Relaxed surfaces of Pd13Si2 (P-1)

Miller indices refer to the conventional cell with roughly a = 5.1 Å, b = 6.5 Å, c = 7.5 Å, alpha = 69.2°, beta = 79.2°, gamma = 80.9°. A slab's termination, or an adsorbate's site, needn't be the most stable one. Unless it was free, the lattice is the bulk crystal's, which may come from another functional.

A (-111) slab (52 Pd and 8 Si atoms), relaxed in r2SCAN with the first 22 atoms held:
60
Lattice="7.92 0 0 2.8944 8.2837 0 0 0 28.0069" pbc="T T F"
Pd 3.651 1.907 11.777
Pd 8.242 3.819 12.053
Si 5.875 2.948 12.199
Pd 3.098 4.574 12.322
Si 8.241 6.2 12.445
Pd 5.874 5.329 12.591
Pd 2.545 7.24 12.867
Pd 5.156 7.988 13.316
Pd 7.297 1.543 13.407
Pd 5.032 0.11 13.618
Pd 1.878 2.423 13.865
Pd 4.522 3.014 14.142
Pd 9.288 5.328 14.389
Pd 7.023 3.895 14.6
Pd 4.138 5.733 14.69
Pd 6.75 6.481 15.14
Pd 0.526 0.109 15.415
Si 8.973 7.521 15.562
Pd 3.302 0.864 15.685
Si 8.445 2.49 15.808
Pd 6.078 1.619 15.954
Pd 2.749 3.53 16.23
Pd 5.94 1.543 7.744
Pd 3.553 2.883 7.792
Pd 5.999 4.382 7.768
Pd 8.831 4.801 8.09
Pd 3.494 5.506 8.447
Pd 7.776 7.447 8.63
Si 5.581 6.486 8.79
Pd 10.583 8.104 8.92
Pd 2.345 0.551 9.015
Pd 7.621 2.618 9.422
Si 4.425 1.482 9.454
Pd 2.142 3.357 10.005
Pd 7.099 5.193 10.079
Pd 4.868 3.757 10.217
Pd 9.561 6.133 10.497
Pd 4.29 6.698 10.781
Pd 6.182 0.857 10.946
Pd 6.8 7.614 11.182
Pd 1.015 1.111 11.325
Pd 5.385 4.327 16.682
Pd 2.495 6.108 16.825
Pd 8.138 4.58 17.061
Pd 5.005 7.024 17.226
Pd 7.653 7.588 17.51
Pd 1.532 1.681 17.79
Pd 7.221 0.244 17.928
Pd 4.258 2.08 18.002
Pd 6.699 2.819 18.585
Si 1.975 3.955 18.552
Pd 4.055 4.886 18.992
Pd 6.632 5.618 19.087
Si 3.713 7.235 19.217
Pd 9.438 6.275 19.377
Pd 5.8 8.215 19.56
Pd 5.489 0.637 19.916
Pd 0.401 1.055 20.239
Pd 2.847 2.555 20.215
Pd 8.38 3.894 20.263
